Relaxed point defects in Ge4SeS3 (P-1)

Each is one defect in a periodic cell, named by the atoms that it adds and removes. Nearby atoms may have rearranged, and its site needn't be the most stable one. Unless it was free, the lattice is the bulk crystal's, which may come from another functional.

Ag in place of one Ge atom (AgGe31S24Se8, atomic moments summing to 0.8 μB), relaxed in HSE06:
64
Lattice="-11.5448 -0.063 -0.0002 -3.5137 2.8246 -10.6598 -3.4232 -11.3331 -0.0014" pbc="T T T"
Ge -6.842 -7.389 -9.48
Ge -12.606 -7.447 -9.411
Ge -16.044 -4.635 -9.364
Ge -10.28 -4.615 -9.359
Ge -13.788 -1.787 -9.386
Ge -8.032 -1.745 -9.429
Ge -5.709 1.081 -9.403
Ge -11.452 1.02 -9.347
S -14.953 -7.905 -9.058
S -9.205 -7.846 -9.061
S -6.88 -4.985 -9.055
S -12.663 -5.033 -9.025
S -10.39 -2.219 -9.039
S -4.607 -2.177 -9.035
S -13.834 0.605 -9.028
S -8.085 0.656 -9.025
Se -6.367 -7.804 -6.997
S -15.54 -5.085 -7.018
S -9.743 -5.052 -7.02
S -10.925 0.595 -6.988
S -5.184 0.636 -7.039
Se -12.109 -7.845 -6.936
Se -13.31 -2.192 -6.909
Se -7.536 -2.17 -6.941
Ge -15.424 -7.475 -6.684
Ge -9.609 -7.444 -6.712
Ge -13.18 -4.714 -6.671
Ge -7.387 -4.689 -6.699
Ge -10.813 -1.786 -6.661
Ge -5.05 -1.74 -6.673
Ge -8.564 0.968 -6.662
Ge -2.838 1.018 -6.665
Ge -10.001 -9.477 -4.001
Ge -13.422 -6.821 -3.989
Ge -7.745 -6.715 -4.025
Ge -5.327 -3.911 -3.978
Ge -11.096 -3.828 -3.951
Ge -15.639 -9.526 -3.861
Ge -3.138 -1.164 -3.854
Ge -8.856 -1.07 -3.931
S -7.703 -9.042 -3.838
Se -5.227 -6.415 -3.75
S -13.248 -9.217 -3.676
Se -10.936 -6.367 -3.732
S -2.957 -3.566 -3.692
Se -12.167 -0.742 -3.706
Se -6.366 -0.668 -3.701
S -8.746 -3.466 -3.614
Ag -6.809 -9.804 -1.637
S -10.405 -9.172 -1.626
S -13.83 -6.385 -1.63
S -8.134 -6.362 -1.648
S -5.874 -3.583 -1.628
S -11.613 -3.536 -1.6
S -9.298 -0.669 -1.58
S -4.408 -9.139 -1.518
S -3.53 -0.952 -1.506
Ge -12.804 -9.587 -1.311
Ge -10.481 -6.796 -1.262
Ge -8.225 -3.975 -1.285
Ge -2.448 -3.925 -1.328
Ge -11.66 -1.13 -1.254
Ge -4.631 -6.822 -1.241
Ge -5.849 -1.187 -1.217

Ag in place of one Ge atom (AgGe31S24Se8, charge -1), relaxed in HSE06:
64
Lattice="-11.5448 -0.063 -0.0002 -3.5137 2.8246 -10.6598 -3.4232 -11.3331 -0.0014" pbc="T T T"
Ge -6.846 -7.364 -9.504
Ge -12.606 -7.449 -9.423
Ge -16.038 -4.615 -9.365
Ge -10.278 -4.61 -9.37
Ge -13.789 -1.768 -9.402
Ge -8.021 -1.751 -9.42
Ge -11.469 1.031 -9.361
Ge -5.719 1.096 -9.414
S -14.958 -7.891 -9.06
S -9.209 -7.833 -9.07
S -6.871 -4.963 -9.064
S -10.389 -2.217 -9.057
S -12.663 -5.032 -9.038
S -4.609 -2.156 -9.033
S -13.847 0.622 -9.015
S -8.099 0.652 -9.047
Se -6.373 -7.773 -6.992
S -15.523 -5.083 -7.01
S -9.741 -5.052 -7.032
S -10.94 0.588 -7.008
S -5.203 0.66 -7.04
Se -12.118 -7.852 -6.946
Se -13.306 -2.191 -6.918
Se -7.546 -2.148 -6.925
Ge -15.424 -7.469 -6.687
Ge -9.615 -7.449 -6.717
Ge -13.164 -4.711 -6.684
Ge -7.383 -4.674 -6.699
Ge -10.815 -1.794 -6.683
Ge -5.058 -1.717 -6.663
Ge -8.575 0.955 -6.682
Ge -2.858 1.053 -6.646
Ge -10 -9.496 -4.035
Ge -13.434 -6.82 -3.965
Ge -7.727 -6.716 -4.05
Ge -5.305 -3.913 -3.963
S -7.699 -9.058 -3.876
Ge -11.099 -3.846 -3.937
Ge -8.859 -1.096 -3.935
Ge -15.661 -9.522 -3.819
Se -10.94 -6.38 -3.752
Ge -3.141 -1.149 -3.823
Se -5.192 -6.421 -3.741
S -2.936 -3.558 -3.658
Se -12.169 -0.74 -3.674
Se -6.369 -0.704 -3.731
S -13.274 -9.215 -3.65
S -8.745 -3.488 -3.634
S -8.116 -6.386 -1.654
Ag -6.855 -9.777 -1.64
S -10.392 -9.2 -1.642
S -13.821 -6.398 -1.608
S -11.599 -3.555 -1.58
S -5.856 -3.592 -1.617
S -9.283 -0.698 -1.576
S -4.436 -9.144 -1.476
S -3.524 -0.935 -1.48
Ge -12.776 -9.612 -1.288
Ge -10.465 -6.816 -1.268
Ge -8.213 -3.994 -1.294
Ge -2.439 -3.943 -1.301
Ge -4.644 -6.813 -1.24
Ge -5.853 -1.185 -1.242
Ge -11.647 -1.149 -1.227

Ag in place of one Ge atom (AgGe31S24Se8, charge -2, atomic moments summing to 0.5 μB), relaxed in HSE06:
64
Lattice="-11.5448 -0.063 -0.0002 -3.5137 2.8246 -10.6598 -3.4232 -11.3331 -0.0014" pbc="T T T"
Ge -10.572 -4.61 -9.964
Ge -12.588 -7.249 -9.655
Ge -6.718 -7.458 -9.366
Ge -13.783 -1.777 -9.38
Ge -8.078 -1.712 -9.43
Ge -11.455 1.08 -9.358
Ge -16.005 -4.683 -9.334
Ge -5.62 1.016 -9.331
S -12.819 -4.923 -9.157
S -15.048 -7.86 -9.102
S -10.428 -2.011 -9.142
S -9.068 -7.951 -8.99
S -6.817 -5.045 -9.041
S -4.592 -2.208 -9.026
S -13.842 0.618 -9.016
S -8.024 0.686 -9.043
S -9.747 -5.083 -7.235
Se -12.091 -7.761 -7.096
S -15.478 -5.107 -6.987
S -5.146 0.572 -6.972
S -10.935 0.694 -7
Se -6.319 -7.834 -6.87
Se -13.277 -2.172 -6.921
Se -7.558 -2.173 -6.942
Ge -10.76 -1.728 -6.798
Ge -15.333 -7.521 -6.737
Ge -9.625 -7.369 -6.677
Ge -13.115 -4.706 -6.739
Ge -7.484 -4.711 -6.72
Ge -5.055 -1.816 -6.666
Ge -8.57 1.075 -6.71
Ge -2.788 0.968 -6.639
Ge -9.859 -9.511 -3.98
Ge -7.643 -6.886 -4.031
Ge -13.397 -6.809 -3.999
Ge -11.071 -3.857 -3.962
Ge -5.326 -3.911 -3.965
Ge -15.674 -9.519 -3.878
Ge -8.84 -1.113 -3.949
Ge -3.138 -1.099 -3.853
S -13.265 -9.189 -3.692
Se -10.898 -6.381 -3.73
Se -5.152 -6.428 -3.729
S -2.962 -3.531 -3.689
Se -12.162 -0.735 -3.721
Se -6.344 -0.723 -3.698
S -7.578 -9.161 -3.581
S -8.73 -3.502 -3.597
S -10.441 -9.194 -1.597
S -13.817 -6.383 -1.638
S -5.829 -3.594 -1.601
S -11.623 -3.534 -1.62
S -9.31 -0.673 -1.604
S -4.425 -9.196 -1.548
S -8.123 -6.359 -1.532
S -3.472 -0.901 -1.52
Ge -12.845 -9.587 -1.312
Ge -4.595 -6.882 -1.266
Ge -2.464 -3.906 -1.333
Ge -11.678 -1.124 -1.266
Ge -10.513 -6.811 -1.221
Ge -8.196 -3.947 -1.22
Ge -5.783 -1.196 -1.227
Ag -6.946 -9.702 -0.839

Ag in place of one Ge atom (AgGe31S24Se8, charge -3), relaxed in HSE06:
64
Lattice="-11.5448 -0.063 -0.0002 -3.5137 2.8246 -10.6598 -3.4232 -11.3331 -0.0014" pbc="T T T"
Ge -10.615 -4.681 -10.226
Ge -12.561 -7.066 -10.147
Ge -8.116 -1.661 -9.384
Ge -6.733 -7.499 -9.294
S -12.795 -4.87 -9.276
Ge -15.991 -4.724 -9.303
Ge -13.782 -1.779 -9.347
Ge -5.663 1.054 -9.276
Ge -11.532 1.171 -9.312
S -15.271 -7.837 -9.07
S -10.431 -1.868 -9.103
S -6.797 -5.081 -8.999
S -4.582 -2.235 -9.011
S -13.903 0.602 -8.979
S -8.042 0.725 -8.992
S -9.116 -7.936 -8.912
S -9.715 -5.104 -7.062
Se -12.13 -7.732 -7.016
S -15.413 -5.11 -6.98
Se -13.248 -2.199 -6.912
Se -7.556 -2.203 -6.909
S -5.181 0.545 -6.927
S -10.999 0.793 -6.948
Se -6.369 -7.853 -6.79
Ge -15.341 -7.546 -6.756
Ge -13.027 -4.766 -6.842
Ge -10.759 -1.63 -6.805
Ge -7.458 -4.737 -6.659
Ge -5.064 -1.844 -6.66
Ge -9.681 -7.4 -6.594
Ge -2.827 0.947 -6.602
Ge -8.627 1.151 -6.65
Ge -7.617 -6.903 -4.157
Ge -13.337 -6.849 -4.071
Ge -9.845 -9.526 -4.014
Ge -11.029 -3.874 -3.976
Ge -5.313 -3.927 -3.96
Ge -15.629 -9.539 -3.904
Ge -8.833 -1.122 -3.937
Ge -3.124 -1.143 -3.865
S -13.216 -9.217 -3.678
S -7.568 -9.178 -3.681
Se -10.858 -6.397 -3.696
Se -5.137 -6.435 -3.738
S -2.948 -3.562 -3.683
Se -12.153 -0.755 -3.724
Se -6.338 -0.724 -3.674
S -8.71 -3.503 -3.549
S -13.775 -6.408 -1.671
S -10.435 -9.169 -1.56
S -4.388 -9.221 -1.578
S -8.124 -6.357 -1.559
S -5.798 -3.613 -1.58
S -11.618 -3.543 -1.628
S -9.331 -0.671 -1.583
S -3.442 -0.915 -1.533
Ge -12.884 -9.599 -1.272
Ge -4.544 -6.895 -1.274
Ge -2.446 -3.944 -1.325
Ge -11.702 -1.136 -1.255
Ge -10.523 -6.764 -1.178
Ge -5.751 -1.22 -1.202
Ag -6.94 -9.667 -1.051
Ge -8.158 -3.955 -1.142

Ag in place of one Ge atom (AgGe31S24Se8, charge +1), loosely relaxed in HSE06:
64
Lattice="-11.5448 -0.063 -0.0002 -3.5137 2.8246 -10.6598 -3.4232 -11.3331 -0.0014" pbc="T T T"
Ge -7.988 -1.805 -9.465
Ge -12.618 -7.362 -9.406
Ge -13.807 -1.792 -9.439
Ge -11.452 1.052 -9.421
Ge -6.708 -7.481 -9.35
Ge -16.042 -4.692 -9.339
Ge -10.43 -4.639 -9.335
Ge -5.596 0.923 -9.295
S -10.389 -2.274 -9.118
S -4.622 -2.197 -9.084
S -13.838 0.619 -9.096
S -8.009 0.612 -9.095
S -14.957 -7.881 -9.047
S -6.87 -5.072 -9.022
S -12.779 -4.978 -8.975
S -9.036 -8.028 -8.91
S -9.798 -5.064 -7.067
S -10.915 0.559 -7.103
Se -12.1 -7.866 -6.967
S -15.579 -5.1 -6.972
Se -7.539 -2.211 -6.965
S -5.126 0.541 -6.971
Se -6.295 -7.873 -6.877
Se -13.33 -2.185 -6.915
Ge -8.553 0.927 -6.77
Ge -7.428 -4.728 -6.7
Ge -5.033 -1.851 -6.723
Ge -10.802 -1.823 -6.737
Ge -2.749 0.933 -6.721
Ge -15.358 -7.492 -6.649
Ge -9.639 -7.437 -6.595
Ge -13.238 -4.712 -6.614
Ge -2.981 -1.136 -4.311
Ge -10.016 -9.518 -4.016
Ge -13.397 -6.804 -4
Ge -11.115 -3.879 -3.966
Ge -9.025 -1.133 -4.029
Ge -15.661 -9.495 -3.891
Ge -5.379 -3.791 -3.936
Se -6.557 -0.683 -3.875
Se -10.91 -6.388 -3.769
S -13.242 -9.196 -3.711
Ge -7.607 -7.003 -3.75
Se -5.201 -6.338 -3.673
S -8.759 -3.515 -3.69
Se -12.128 -0.715 -3.742
S -7.623 -9.585 -3.558
S -3.006 -3.424 -3.615
S -3.859 0.21 -2.164
S -10.424 -9.219 -1.664
S -4.345 -9.12 -1.559
S -8.105 -6.36 -1.553
S -13.792 -6.345 -1.634
S -11.585 -3.558 -1.61
S -5.882 -3.336 -1.629
S -9.331 -0.71 -1.646
Ge -6.107 -0.843 -1.43
Ge -12.855 -9.595 -1.345
Ge -10.486 -6.816 -1.28
Ge -8.226 -3.885 -1.337
Ge -2.395 -3.921 -1.286
Ge -4.573 -6.818 -1.209
Ge -11.68 -1.159 -1.249
Ag -6.537 -9.61 -0.203
